Relaxed structures from a DFT study of Ta(CH3O)4 adsorbed on Al-terminated Al3Ta(110)

They can include metastable forms and reference structures, such as a clean host or a free molecule. Learned potentials proposed many of the starting structures, and made any amorphous part.

A slab (Al66C4H12O4Ta19), relaxed in rev-vdW-DF2 with the first 48 atoms held:
105
Lattice="10.8783 0 0 -2.7196 12.8247 0 0 0 25" pbc="T T F"
Al 1.36 2.138 6
Al 4.079 2.138 6
Al 6.799 2.138 6
Al 9.518 2.138 6
Al -1.36 6.412 6
Al 1.36 6.412 6
Al 4.079 6.412 6
Al 6.799 6.412 6
Al -1.36 10.687 6
Al 1.36 10.687 6
Al 4.079 10.687 6
Al 6.799 10.687 6
Al 0 0 7.36
Ta 2.72 0 7.36
Al 5.439 0 7.36
Ta 8.159 0 7.36
Ta 0 4.275 7.36
Al 2.72 4.275 7.36
Ta 5.439 4.275 7.36
Al 8.159 4.275 7.36
Al 0 8.55 7.36
Ta 2.72 8.55 7.36
Al 5.439 8.55 7.36
Ta 8.159 8.55 7.36
Al 1.36 2.138 8.72
Al 4.079 2.138 8.72
Al 6.799 2.138 8.72
Al 9.518 2.138 8.72
Al -1.36 6.412 8.72
Al 1.36 6.412 8.72
Al 4.079 6.412 8.72
Al 6.799 6.412 8.72
Al -1.36 10.687 8.72
Al 1.36 10.687 8.72
Al 4.079 10.687 8.72
Al 6.799 10.687 8.72
Ta 0 0 10.079
Al 2.72 0 10.079
Ta 5.439 0 10.079
Al 8.159 0 10.079
Al 0 4.275 10.079
Ta 2.72 4.275 10.079
Al 5.439 4.275 10.079
Ta 8.159 4.275 10.079
Ta 0 8.55 10.079
Al 2.72 8.55 10.079
Ta 5.439 8.55 10.079
Al 8.159 8.55 10.079
Al 1.361 2.144 11.418
Al 4.079 2.138 11.423
Al 6.797 2.131 11.418
Al 9.518 2.138 11.415
Al 1.359 6.412 11.412
Al 4.084 6.409 11.421
Al 6.8 6.402 11.388
Al 9.519 6.403 11.393
Al -1.362 10.698 11.388
Al 1.355 10.69 11.42
Al 4.08 10.688 11.412
Al 6.798 10.696 11.393
Ta 0 4.29 12.793
Ta 5.443 4.283 12.793
Ta 8.158 8.55 12.759
Ta -0.004 12.817 12.793
Ta 5.439 12.81 12.793
Al 5.468 8.543 12.94
Al -0.03 8.557 12.94
Ta 2.719 8.55 12.87
Al -0.002 0.03 12.985
Al 8.16 4.245 12.985
Al 2.724 4.304 13.07
Al 2.715 12.796 13.07
Al 6.849 6.391 13.993
Al 9.478 6.395 14.008
Al -1.411 10.709 13.992
Al 6.839 10.704 14.008
Al 1.365 2.142 14.06
Al 4.079 2.138 14.065
Al 6.794 2.133 14.06
Al 9.518 2.138 14.055
Al 1.282 6.389 14.109
Al 4.171 6.377 14.136
Al 1.267 10.723 14.135
Al 4.157 10.71 14.108
Ta 2.718 8.551 15.509
O 1.328 7.094 15.922
O 4.108 10.009 15.923
O 4.06 7.057 15.956
O 1.376 10.045 15.954
H 5.864 7.785 16.712
H -0.426 9.323 16.718
H 0.344 5.65 17.026
H 5.523 6.047 17.019
C 5.079 7.052 16.965
C 0.36 10.056 16.966
H -0.082 11.062 17.017
H 5.086 11.457 17.027
C 1.239 6.286 17.104
C 4.19 10.822 17.101
H 2.133 5.647 17.192
H 3.296 11.463 17.179
H 4.633 7.308 17.94
H 0.808 9.803 17.941
H 1.157 6.932 17.992
H 4.264 10.181 17.992

A slab (Al66C4H12O4Ta19), relaxed in rev-vdW-DF2 with the first 48 atoms held:
105
Lattice="10.8783 0 0 -2.7196 12.8247 0 0 0 25" pbc="T T F"
Al 1.36 2.138 6
Al 4.079 2.138 6
Al 6.799 2.138 6
Al 9.518 2.138 6
Al -1.36 6.412 6
Al 1.36 6.412 6
Al 4.079 6.412 6
Al 6.799 6.412 6
Al -1.36 10.687 6
Al 1.36 10.687 6
Al 4.079 10.687 6
Al 6.799 10.687 6
Al 0 0 7.36
Ta 2.72 0 7.36
Al 5.439 0 7.36
Ta 8.159 0 7.36
Ta 0 4.275 7.36
Al 2.72 4.275 7.36
Ta 5.439 4.275 7.36
Al 8.159 4.275 7.36
Al 0 8.55 7.36
Ta 2.72 8.55 7.36
Al 5.439 8.55 7.36
Ta 8.159 8.55 7.36
Al 1.36 2.138 8.72
Al 4.079 2.138 8.72
Al 6.799 2.138 8.72
Al 9.518 2.138 8.72
Al -1.36 6.412 8.72
Al 1.36 6.412 8.72
Al 4.079 6.412 8.72
Al 6.799 6.412 8.72
Al -1.36 10.687 8.72
Al 1.36 10.687 8.72
Al 4.079 10.687 8.72
Al 6.799 10.687 8.72
Ta 0 0 10.079
Al 2.72 0 10.079
Ta 5.439 0 10.079
Al 8.159 0 10.079
Al 0 4.275 10.079
Ta 2.72 4.275 10.079
Al 5.439 4.275 10.079
Ta 8.159 4.275 10.079
Ta 0 8.55 10.079
Al 2.72 8.55 10.079
Ta 5.439 8.55 10.079
Al 8.159 8.55 10.079
Al 1.359 2.139 11.411
Al 4.083 2.14 11.421
Al 6.801 2.148 11.388
Al 9.52 2.146 11.393
Al -1.358 6.418 11.418
Al 1.36 6.412 11.425
Al 4.077 6.407 11.418
Al 6.799 6.412 11.413
Al -1.364 10.685 11.422
Al 1.361 10.686 11.411
Al 4.078 10.678 11.394
Al 6.797 10.677 11.388
Ta 8.159 0 12.759
Ta 0.001 4.26 12.795
Ta 5.443 4.267 12.791
Ta 2.718 8.565 12.796
Ta 8.155 8.558 12.791
Ta 2.72 0.001 12.871
Al 5.469 0.01 12.94
Al 8.129 12.814 12.94
Al 8.162 4.303 12.984
Al 5.436 8.521 12.984
Al 2.722 4.248 13.07
Al -0.003 8.578 13.071
Al 6.846 2.16 13.995
Al 9.475 2.153 14.007
Al 4.122 10.672 14.007
Al 6.751 10.665 13.994
Al 1.282 2.158 14.106
Al 4.173 2.177 14.136
Al -1.351 6.412 14.06
Al 1.36 6.412 14.066
Al 4.07 6.412 14.06
Al 6.799 6.412 14.052
Al -1.454 10.649 14.138
Al 1.436 10.667 14.107
Ta 2.72 0.001 15.51
O 1.326 1.458 15.92
O 1.391 11.369 15.921
O 4.056 1.499 15.954
O -1.34 11.331 15.957
H 5.858 0.801 16.743
H 7.732 12.056 16.709
C 5.061 1.527 16.977
H 5.491 2.538 17.027
H 0.339 2.902 17.022
H 2.373 9.92 17.021
H 8.079 10.32 17.023
C -2.359 11.327 16.965
C 1.236 2.269 17.099
C 1.481 10.56 17.102
H 2.129 2.911 17.184
H 0.584 9.926 17.194
H 4.605 1.275 17.949
H -1.915 11.588 17.939
H 1.158 1.625 17.989
H 1.569 11.206 17.99

A slab (Al66C4H12O4Ta19), relaxed in rev-vdW-DF2 with the first 48 atoms held:
105
Lattice="10.8783 0 0 -2.7196 12.8247 0 0 0 25" pbc="T T F"
Al 1.36 2.138 6
Al 4.079 2.138 6
Al 6.799 2.138 6
Al 9.518 2.138 6
Al -1.36 6.412 6
Al 1.36 6.412 6
Al 4.079 6.412 6
Al 6.799 6.412 6
Al -1.36 10.687 6
Al 1.36 10.687 6
Al 4.079 10.687 6
Al 6.799 10.687 6
Al 0 0 7.36
Ta 2.72 0 7.36
Al 5.439 0 7.36
Ta 8.159 0 7.36
Ta 0 4.275 7.36
Al 2.72 4.275 7.36
Ta 5.439 4.275 7.36
Al 8.159 4.275 7.36
Al 0 8.55 7.36
Ta 2.72 8.55 7.36
Al 5.439 8.55 7.36
Ta 8.159 8.55 7.36
Al 1.36 2.138 8.72
Al 4.079 2.138 8.72
Al 6.799 2.138 8.72
Al 9.518 2.138 8.72
Al -1.36 6.412 8.72
Al 1.36 6.412 8.72
Al 4.079 6.412 8.72
Al 6.799 6.412 8.72
Al -1.36 10.687 8.72
Al 1.36 10.687 8.72
Al 4.079 10.687 8.72
Al 6.799 10.687 8.72
Ta 0 0 10.079
Al 2.72 0 10.079
Ta 5.439 0 10.079
Al 8.159 0 10.079
Al 0 4.275 10.079
Ta 2.72 4.275 10.079
Al 5.439 4.275 10.079
Ta 8.159 4.275 10.079
Ta 0 8.55 10.079
Al 2.72 8.55 10.079
Ta 5.439 8.55 10.079
Al 8.159 8.55 10.079
Al 1.358 2.128 11.392
Al 4.076 2.135 11.411
Al 6.801 2.136 11.416
Al 9.518 2.128 11.392
Al -1.359 6.423 11.389
Al 1.359 6.423 11.393
Al 4.076 6.415 11.41
Al 6.801 6.413 11.421
Al -1.36 10.687 11.414
Al 1.361 10.693 11.418
Al 4.08 10.687 11.425
Al 6.798 10.682 11.418
Ta 2.717 0.012 12.791
Ta 8.159 0.011 12.795
Ta 0.001 4.276 12.758
Ta 2.718 8.537 12.793
Ta 8.16 8.54 12.792
Al 2.684 4.274 12.94
Ta 5.43 4.274 12.883
Al 8.187 4.28 12.939
Al 0 8.58 12.985
Al 8.157 12.797 12.985
Al 5.441 0.028 13.067
Al 5.441 8.521 13.069
Al 1.314 2.118 14.007
Al 9.565 2.122 14
Al -1.316 6.432 13.996
Al 1.313 6.431 14.008
Al 3.991 2.107 14.103
Al 6.888 2.116 14.119
Al 3.998 6.441 14.102
Al 6.889 6.44 14.132
Al -1.36 10.689 14.053
Al 1.367 10.691 14.06
Al 4.078 10.685 14.066
Al 6.791 10.685 14.06
Ta 5.41 4.271 15.529
O 4.053 2.775 15.913
O 6.79 2.804 15.928
O 4.058 5.774 15.912
O 6.772 5.759 15.944
H 8.636 5.368 16.79
H 2.983 1.403 17.026
H 8.575 2.714 16.989
C 7.711 5.928 17.01
H 3.1 7.258 16.984
H 4.764 1.233 17.128
C 3.933 1.956 17.082
C 7.525 2.39 17.083
C 3.977 6.599 17.081
H 7.955 6.996 17.108
H 7.5 1.292 17.157
H 4.885 7.218 17.171
H 3.94 2.588 17.983
H 7.083 2.832 17.99
H 7.274 5.563 17.954
H 3.867 5.968 17.975
